Relaxed surfaces of ZnGa2Ni3 (P-3m1)

Miller indices refer to the conventional cell with roughly a = 4.0 Å, c = 5.0 Å. A slab's termination, or an adsorbate's site, needn't be the most stable one. Unless it was free, the lattice is the bulk crystal's, which may come from another functional.

A (10-12) slab (10 Ga, 15 Ni and 5 Zn atoms), relaxed in RPBE:
30
Lattice="4.151 0 0 0 8.8126 0 0 0 22.4204" pbc="T T F"
Ga 0 5.882 6.844
Ga 0 0.024 6.945
Zn 0 2.956 6.928
Ni 2.075 1.394 7.16
Ni 2.075 4.544 7.203
Ni 2.075 7.33 7.152
Ga 2.075 2.924 9.053
Ni 0 7.341 9.115
Ni 0 1.514 9.202
Ni 0 4.415 9.151
Ga 2.075 5.947 9.197
Zn 2.075 8.81 9.165
Ni 2.075 4.384 11.126
Ni 2.075 1.487 11.21
Ga 0 2.989 11.248
Zn 0 5.894 11.21
Ga 0 8.798 11.173
Ni 2.075 7.403 11.295
Ni 0 1.461 13.218
Ga 2.075 5.841 13.223
Zn 2.075 2.977 13.255
Ni 0 4.446 13.306
Ni 0 7.372 13.27
Ga 2.075 0.051 13.367
Ni 2.075 7.243 15.218
Ni 2.075 1.58 15.261
Ni 2.075 4.458 15.269
Zn 0 0.019 15.493
Ga 0 2.951 15.475
Ga 0 5.905 15.577

A (10-12) slab with H added as an adsorbate (20 Ga, 1 H, 30 Ni and 10 Zn atoms), relaxed in RPBE with the first 36 atoms held:
61
Lattice="8.302 0 0 0 8.8126 0 0 0 22.4204" pbc="T T F"
Ga 0 5.882 5.594
Ga 4.151 5.882 5.594
Ga 0 0.024 5.695
Ga 4.151 0.024 5.695
Zn 0 2.956 5.678
Zn 4.151 2.956 5.678
Ni 2.075 1.394 5.91
Ni 6.226 1.394 5.91
Ni 2.075 7.33 5.902
Ni 6.226 7.33 5.902
Ni 2.075 4.544 5.953
Ni 6.226 4.544 5.953
Ga 2.075 2.924 7.803
Ga 6.226 2.924 7.803
Ni 0 4.415 7.901
Ni 4.151 4.415 7.901
Ga 2.075 5.947 7.947
Ga 6.226 5.947 7.947
Ni 0 7.341 7.865
Ni 4.151 7.341 7.865
Zn 2.075 8.81 7.915
Zn 6.226 8.81 7.915
Ni 0 1.514 7.952
Ni 4.151 1.514 7.952
Ni 2.075 4.384 9.876
Ni 6.226 4.384 9.876
Ga 0 8.798 9.923
Ga 4.151 8.798 9.923
Ni 2.075 1.487 9.96
Ni 6.226 1.487 9.96
Ga 0 2.989 9.998
Ga 4.151 2.989 9.998
Zn 0 5.894 9.96
Zn 4.151 5.894 9.96
Ni 2.075 7.403 10.045
Ni 6.226 7.403 10.045
Ni 4.153 1.45 11.974
Ni 8.3 1.45 11.974
Zn 6.226 2.987 11.998
Ni 0.019 4.449 12.041
Ni 4.132 4.449 12.041
Ga 6.226 5.829 11.969
Ga 2.075 5.873 12.012
Ni 0 7.383 12.024
Ni 4.151 7.383 12.024
Ga 2.075 0.052 12.06
Ga 6.226 0.052 12.119
Zn 2.075 2.949 12.057
Ni 6.226 1.609 14.01
Ni 2.075 4.482 14.03
Ni 6.226 4.455 14.016
Ni 6.226 7.222 13.967
Ni 2.075 7.382 14.041
Ni 2.075 1.428 14.072
Ga 0.021 2.946 14.196
Ga 4.13 2.946 14.196
Zn 4.239 0.018 14.262
Zn 8.214 0.018 14.262
Ga 0.01 5.914 14.309
Ga 4.141 5.914 14.309
H 2.075 0.003 14.97

A (10-12) slab with H added as an adsorbate (20 Ga, 1 H, 30 Ni and 10 Zn atoms), relaxed in RPBE with the first 36 atoms held:
61
Lattice="8.302 0 0 0 8.8126 0 0 0 22.4204" pbc="T T F"
Ga 0 5.882 5.594
Ga 4.151 5.882 5.594
Ga 0 0.024 5.695
Ga 4.151 0.024 5.695
Zn 0 2.956 5.678
Zn 4.151 2.956 5.678
Ni 2.075 1.394 5.91
Ni 6.226 1.394 5.91
Ni 2.075 7.33 5.902
Ni 6.226 7.33 5.902
Ni 2.075 4.544 5.953
Ni 6.226 4.544 5.953
Ga 2.075 2.924 7.803
Ga 6.226 2.924 7.803
Ni 0 4.415 7.901
Ni 4.151 4.415 7.901
Ga 2.075 5.947 7.947
Ga 6.226 5.947 7.947
Ni 0 7.341 7.865
Ni 4.151 7.341 7.865
Zn 2.075 8.81 7.915
Zn 6.226 8.81 7.915
Ni 0 1.514 7.952
Ni 4.151 1.514 7.952
Ni 2.075 4.384 9.876
Ni 6.226 4.384 9.876
Ga 0 8.798 9.923
Ga 4.151 8.798 9.923
Ni 2.075 1.487 9.96
Ni 6.226 1.487 9.96
Ga 0 2.989 9.998
Ga 4.151 2.989 9.998
Zn 0 5.894 9.96
Zn 4.151 5.894 9.96
Ni 2.075 7.403 10.045
Ni 6.226 7.403 10.045
Ni 4.105 1.466 12.006
Ni 8.281 1.462 11.965
Zn 2.058 2.981 11.998
Zn 6.205 2.976 12
Ga 2.067 5.845 11.961
Ga 6.22 5.841 11.98
Ni 4.138 7.367 12.017
Ni 8.297 7.367 12.013
Ga 6.205 0.042 12.102
Ga 2.055 0.054 12.14
Ni 4.141 4.448 12.059
Ni 8.299 4.437 12.076
Ni 6.212 1.54 13.994
Ni 2.097 4.495 13.999
Ni 6.244 4.46 14.033
Ni 2.079 7.225 13.968
Ni 6.231 7.258 13.976
Ni 2.078 1.639 14.064
Ga 8.26 2.925 14.19
Ga 4.186 2.96 14.196
Zn 0.002 8.81 14.225
Zn 4.138 0.007 14.251
Ga 0.001 5.91 14.334
Ga 4.17 5.911 14.33
H 1.392 2.096 15.364

A (10-12) slab with CH3 added as an adsorbate (1 C, 20 Ga, 3 H, 30 Ni and 10 Zn atoms), relaxed in RPBE with the first 36 atoms held:
64
Lattice="8.302 0 0 0 8.8126 0 0 0 22.4204" pbc="T T F"
Ga 0 5.882 5.594
Ga 4.151 5.882 5.594
Ga 0 0.024 5.695
Ga 4.151 0.024 5.695
Zn 0 2.956 5.678
Zn 4.151 2.956 5.678
Ni 2.075 1.394 5.91
Ni 6.226 1.394 5.91
Ni 2.075 7.33 5.902
Ni 6.226 7.33 5.902
Ni 2.075 4.544 5.953
Ni 6.226 4.544 5.953
Ga 2.075 2.924 7.803
Ga 6.226 2.924 7.803
Ni 0 4.415 7.901
Ni 4.151 4.415 7.901
Ga 2.075 5.947 7.947
Ga 6.226 5.947 7.947
Ni 0 7.341 7.865
Ni 4.151 7.341 7.865
Zn 2.075 8.81 7.915
Zn 6.226 8.81 7.915
Ni 0 1.514 7.952
Ni 4.151 1.514 7.952
Ni 2.075 4.384 9.876
Ni 6.226 4.384 9.876
Ga 0 8.798 9.923
Ga 4.151 8.798 9.923
Ni 2.075 1.487 9.96
Ni 6.226 1.487 9.96
Ga 0 2.989 9.998
Ga 4.151 2.989 9.998
Zn 0 5.894 9.96
Zn 4.151 5.894 9.96
Ni 2.075 7.403 10.045
Ni 6.226 7.403 10.045
Ni 4.156 1.457 11.973
Ni 8.297 1.457 11.973
Zn 6.226 2.992 11.993
Ni 0.018 4.445 12.04
Ni 4.133 4.445 12.04
Ga 2.075 5.844 11.959
Ga 6.226 5.836 11.969
Ni 0.012 7.374 12.017
Ni 4.139 7.374 12.017
Ga 6.226 0.036 12.108
Ga 2.075 0.079 12.148
Zn 2.075 2.925 12.081
Ni 2.075 7.239 13.95
Ni 6.226 1.58 13.982
Ni 2.075 4.506 14.003
Ni 6.226 4.471 14.019
Ni 6.226 7.227 13.972
Zn 4.193 0.001 14.209
Zn 8.26 0.001 14.209
Ga 4.159 2.959 14.159
Ga 8.294 2.959 14.159
Ni 2.075 1.493 14.282
Ga 4.152 5.906 14.327
Ga 8.301 5.906 14.327
C 2.075 1.271 16.288
H 1.187 0.736 16.647
H 2.964 0.736 16.647
H 2.075 2.288 16.701

A (11-20) slab (10 Ga, 15 Ni and 5 Zn atoms), relaxed in RPBE:
30
Lattice="5.096 0 0 0 7.1897 0 0 0 22.282" pbc="T T F"
Zn 0 0 6.828
Ga 3.421 2.367 6.838
Ga 1.675 4.823 6.838
Ni 2.548 0 7.134
Ni 0.87 2.451 7.081
Ni 4.226 4.738 7.081
Ga 1.643 1.212 9.053
Ni 4.197 1.193 9.077
Zn 0 3.595 9.095
Ni 2.548 3.595 9.126
Ni 0.899 5.997 9.077
Ga 3.453 5.977 9.053
Zn 0 0 11.141
Ni 2.548 0 11.141
Ni 0.935 2.374 11.141
Ga 3.477 2.391 11.141
Ga 1.619 4.799 11.141
Ni 4.161 4.816 11.141
Ga 1.643 1.212 13.229
Ni 4.197 1.193 13.205
Zn 0 3.595 13.187
Ni 2.548 3.595 13.156
Ni 0.899 5.997 13.205
Ga 3.453 5.977 13.229
Ni 2.548 0 15.148
Ni 0.87 2.451 15.201
Ni 4.226 4.738 15.201
Ga 3.421 2.367 15.444
Ga 1.675 4.823 15.444
Zn 0 0 15.454

A (11-20) slab with H added as an adsorbate (20 Ga, 1 H, 30 Ni and 10 Zn atoms), relaxed in RPBE with the first 36 atoms held:
61
Lattice="5.096 7.1897 0 -5.096 7.1897 0 0 0 22.282" pbc="T T F"
Zn 0 0 5.578
Ga -1.675 2.367 5.588
Ga 1.675 4.823 5.588
Zn 0 7.19 5.578
Ga -1.675 9.557 5.588
Ga 1.675 12.013 5.588
Ni 0.87 2.451 5.831
Ni -0.87 4.738 5.831
Ni 0.87 9.641 5.831
Ni -0.87 11.928 5.831
Ni -2.548 7.19 5.884
Ni 2.548 7.19 5.884
Zn 0 3.595 7.845
Ni -4.197 5.997 7.827
Ga -1.643 5.977 7.803
Ni 0.899 5.997 7.827
Ga 3.453 5.977 7.803
Ga -3.453 8.402 7.803
Ni -0.899 8.383 7.827
Ga 1.643 8.402 7.803
Ni 4.197 8.383 7.827
Zn 0 10.785 7.845
Ni -2.548 3.595 7.876
Ni 2.548 3.595 7.876
Zn 0 0 9.891
Ga -1.619 2.391 9.891
Ni 0.935 2.374 9.891
Ni -0.935 4.816 9.891
Ga 1.619 4.799 9.891
Ni -2.548 7.19 9.891
Zn 0 7.19 9.891
Ni 2.548 7.19 9.891
Ga -1.619 9.58 9.891
Ni 0.935 9.564 9.891
Ni -0.935 12.005 9.891
Ga 1.619 11.989 9.891
Ni 2.529 3.588 11.904
Ga -1.635 5.974 11.945
Ni 0.897 6.008 11.939
Zn -0.023 10.781 11.938
Ni 2.534 10.797 11.924
Zn -0.021 3.616 11.973
Ni -4.172 6 11.954
Ga 3.458 5.977 11.974
Ga -3.448 8.394 12.033
Ni -0.899 8.367 11.958
Ga 1.653 8.404 11.974
Ni 4.201 8.387 11.953
Ni 2.55 7.177 13.893
Ni 0.833 2.474 13.975
Ni -0.987 4.786 14.027
Ni -2.511 7.049 13.952
Ni 0.837 9.599 13.95
Ni -0.953 11.911 13.958
Ga 1.544 11.945 14.149
Ga 1.622 4.829 14.183
Zn 0.047 7.209 14.203
Ga -1.714 9.522 14.174
Ga 3.399 9.545 14.196
Zn -0.006 14.366 14.185
H -1.448 6.144 14.927

A (11-20) slab with H added as an adsorbate (20 Ga, 1 H, 30 Ni and 10 Zn atoms), relaxed in RPBE with the first 36 atoms held:
61
Lattice="5.096 7.1897 0 -5.096 7.1897 0 0 0 22.282" pbc="T T F"
Zn 0 0 5.578
Ga -1.675 2.367 5.588
Ga 1.675 4.823 5.588
Zn 0 7.19 5.578
Ga -1.675 9.557 5.588
Ga 1.675 12.013 5.588
Ni 0.87 2.451 5.831
Ni -0.87 4.738 5.831
Ni 0.87 9.641 5.831
Ni -0.87 11.928 5.831
Ni -2.548 7.19 5.884
Ni 2.548 7.19 5.884
Zn 0 3.595 7.845
Ni -4.197 5.997 7.827
Ga -1.643 5.977 7.803
Ni 0.899 5.997 7.827
Ga 3.453 5.977 7.803
Ga -3.453 8.402 7.803
Ni -0.899 8.383 7.827
Ga 1.643 8.402 7.803
Ni 4.197 8.383 7.827
Zn 0 10.785 7.845
Ni -2.548 3.595 7.876
Ni 2.548 3.595 7.876
Zn 0 0 9.891
Ga -1.619 2.391 9.891
Ni 0.935 2.374 9.891
Ni -0.935 4.816 9.891
Ga 1.619 4.799 9.891
Ni -2.548 7.19 9.891
Zn 0 7.19 9.891
Ni 2.548 7.19 9.891
Ga -1.619 9.58 9.891
Ni 0.935 9.564 9.891
Ni -0.935 12.005 9.891
Ga 1.619 11.989 9.891
Ni -2.542 3.587 11.909
Zn -0.005 3.591 11.919
Ni 2.532 3.596 11.907
Zn -0.005 10.78 11.93
Ni -4.183 5.994 11.955
Ga -1.635 5.961 12.014
Ni 0.906 5.979 11.96
Ga 3.476 5.979 11.974
Ga -3.474 8.41 12.012
Ni -0.927 8.375 11.956
Ga 1.609 8.394 11.976
Ni 4.178 8.392 11.964
Ni -2.559 7.186 13.911
Ni 2.536 7.181 13.89
Ni 0.804 2.519 14.013
Ni -0.846 4.641 14.015
Ni 0.814 9.64 13.957
Ni -0.84 11.911 13.957
Ga 1.757 4.856 14.146
Ga -3.413 4.817 14.201
Zn -0.015 7.167 14.195
Zn 5.089 7.193 14.196
Ga -1.71 9.55 14.2
Ga 3.317 9.507 14.152
H 0.089 3.663 15.001

A (11-20) slab with H added as an adsorbate (20 Ga, 1 H, 30 Ni and 10 Zn atoms), relaxed in RPBE with the first 36 atoms held:
61
Lattice="5.096 7.1897 0 -5.096 7.1897 0 0 0 22.282" pbc="T T F"
Zn 0 0 5.578
Ga -1.675 2.367 5.588
Ga 1.675 4.823 5.588
Zn 0 7.19 5.578
Ga -1.675 9.557 5.588
Ga 1.675 12.013 5.588
Ni 0.87 2.451 5.831
Ni -0.87 4.738 5.831
Ni 0.87 9.641 5.831
Ni -0.87 11.928 5.831
Ni -2.548 7.19 5.884
Ni 2.548 7.19 5.884
Zn 0 3.595 7.845
Ni -4.197 5.997 7.827
Ga -1.643 5.977 7.803
Ni 0.899 5.997 7.827
Ga 3.453 5.977 7.803
Ga -3.453 8.402 7.803
Ni -0.899 8.383 7.827
Ga 1.643 8.402 7.803
Ni 4.197 8.383 7.827
Zn 0 10.785 7.845
Ni -2.548 3.595 7.876
Ni 2.548 3.595 7.876
Zn 0 0 9.891
Ga -1.619 2.391 9.891
Ni 0.935 2.374 9.891
Ni -0.935 4.816 9.891
Ga 1.619 4.799 9.891
Ni -2.548 7.19 9.891
Zn 0 7.19 9.891
Ni 2.548 7.19 9.891
Ga -1.619 9.58 9.891
Ni 0.935 9.564 9.891
Ni -0.935 12.005 9.891
Ga 1.619 11.989 9.891
Ni -2.546 3.596 11.911
Zn 0 3.595 11.917
Ni 2.546 3.594 11.911
Zn 0 10.785 11.929
Ni -4.182 6.012 11.968
Ga -1.642 5.976 11.99
Ni 0.896 5.997 11.964
Ga 3.453 5.978 11.982
Ga -3.454 8.404 11.99
Ni -0.914 8.368 11.968
Ga 1.643 8.402 11.982
Ni 4.2 8.382 11.964
Ni 0.848 2.487 13.941
Ni -0.848 4.703 13.941
Ni 2.548 7.19 13.907
Ni -2.548 7.19 13.98
Ni 0.871 9.641 13.954
Ni -0.871 11.928 13.954
Ga 1.683 4.833 14.211
Zn 0.003 7.192 14.2
Zn 5.093 7.188 14.2
Ga 3.413 9.547 14.211
Ga -1.67 9.565 14.163
Ga 1.67 12.004 14.163
H -2.548 7.19 15.475

A (11-20) slab with CH3 added as an adsorbate (1 C, 20 Ga, 3 H, 30 Ni and 10 Zn atoms), relaxed in RPBE with the first 36 atoms held:
64
Lattice="5.096 7.1897 0 -5.096 7.1897 0 0 0 22.282" pbc="T T F"
Zn 0 0 5.578
Ga -1.675 2.367 5.588
Ga 1.675 4.823 5.588
Zn 0 7.19 5.578
Ga -1.675 9.557 5.588
Ga 1.675 12.013 5.588
Ni 0.87 2.451 5.831
Ni -0.87 4.738 5.831
Ni 0.87 9.641 5.831
Ni -0.87 11.928 5.831
Ni -2.548 7.19 5.884
Ni 2.548 7.19 5.884
Zn 0 3.595 7.845
Ni -4.197 5.997 7.827
Ga -1.643 5.977 7.803
Ni 0.899 5.997 7.827
Ga 3.453 5.977 7.803
Ga -3.453 8.402 7.803
Ni -0.899 8.383 7.827
Ga 1.643 8.402 7.803
Ni 4.197 8.383 7.827
Zn 0 10.785 7.845
Ni -2.548 3.595 7.876
Ni 2.548 3.595 7.876
Zn 0 0 9.891
Ga -1.619 2.391 9.891
Ni 0.935 2.374 9.891
Ni -0.935 4.816 9.891
Ga 1.619 4.799 9.891
Ni -2.548 7.19 9.891
Zn 0 7.19 9.891
Ni 2.548 7.19 9.891
Ga -1.619 9.58 9.891
Ni 0.935 9.564 9.891
Ni -0.935 12.005 9.891
Ga 1.619 11.989 9.891
Zn -0.049 3.561 11.934
Ni 2.515 3.571 11.93
Ni 0.874 5.968 11.94
Ni 2.496 10.751 11.896
Ni 0.856 13.157 11.939
Ga -1.667 5.947 11.974
Ga 3.431 5.92 12.035
Ni 4.143 8.335 11.957
Ga -3.495 8.373 11.971
Ni -0.941 8.356 11.952
Ga 1.598 8.375 11.96
Zn -0.059 10.78 12.011
Ni 0.792 2.397 13.946
Ni -2.627 7.111 13.884
Ni 2.441 7.169 13.882
Ni -0.962 4.674 13.957
Ni 0.833 9.53 13.954
Ga 1.55 4.774 14.147
Zn 5.032 7.148 14.144
Ga 1.606 11.942 14.124
Zn -0.088 7.122 14.211
Ga -1.755 9.46 14.163
Ga 3.359 9.495 14.212
Ni -1.013 11.852 14.25
C -0.985 12.017 16.262
H -0.14 11.436 16.648
H -0.894 13.061 16.586
H -1.919 11.607 16.668

A (11-20) slab with CH3 added as an adsorbate (1 C, 20 Ga, 3 H, 30 Ni and 10 Zn atoms), relaxed in RPBE with the first 36 atoms held:
64
Lattice="5.096 7.1897 0 -5.096 7.1897 0 0 0 22.282" pbc="T T F"
Zn 0 0 5.578
Ga -1.675 2.367 5.588
Ga 1.675 4.823 5.588
Zn 0 7.19 5.578
Ga -1.675 9.557 5.588
Ga 1.675 12.013 5.588
Ni 0.87 2.451 5.831
Ni -0.87 4.738 5.831
Ni 0.87 9.641 5.831
Ni -0.87 11.928 5.831
Ni -2.548 7.19 5.884
Ni 2.548 7.19 5.884
Zn 0 3.595 7.845
Ni -4.197 5.997 7.827
Ga -1.643 5.977 7.803
Ni 0.899 5.997 7.827
Ga 3.453 5.977 7.803
Ga -3.453 8.402 7.803
Ni -0.899 8.383 7.827
Ga 1.643 8.402 7.803
Ni 4.197 8.383 7.827
Zn 0 10.785 7.845
Ni -2.548 3.595 7.876
Ni 2.548 3.595 7.876
Zn 0 0 9.891
Ga -1.619 2.391 9.891
Ni 0.935 2.374 9.891
Ni -0.935 4.816 9.891
Ga 1.619 4.799 9.891
Ni -2.548 7.19 9.891
Zn 0 7.19 9.891
Ni 2.548 7.19 9.891
Ga -1.619 9.58 9.891
Ni 0.935 9.564 9.891
Ni -0.935 12.005 9.891
Ga 1.619 11.989 9.891
Ni 2.52 3.585 11.896
Ni -4.157 6.012 11.949
Ni 0.906 6.012 11.927
Ni 4.219 8.392 11.947
Zn -0.029 10.787 11.93
Ni 2.535 10.802 11.93
Zn -0.035 3.636 12.006
Ga -1.628 5.974 11.979
Ga 3.466 5.98 11.958
Ni -0.89 8.369 11.96
Ga 1.669 8.405 11.96
Ga -3.43 8.381 12.056
Ni 2.544 7.158 13.878
Ni 0.824 9.571 13.93
Ni 0.83 2.459 13.976
Ni -2.516 7.004 14.031
Ni -0.979 11.924 13.951
Ni -1.052 4.797 14.115
Ga 1.609 4.812 14.148
Zn 0.035 7.183 14.133
Ga -1.723 9.533 14.139
Ga 1.493 11.913 14.087
Zn 5.074 7.168 14.166
Ga 3.39 9.524 14.178
C -1.38 6.222 15.804
H -1.345 5.19 16.206
H -2.324 6.667 16.175
H -0.563 6.772 16.3
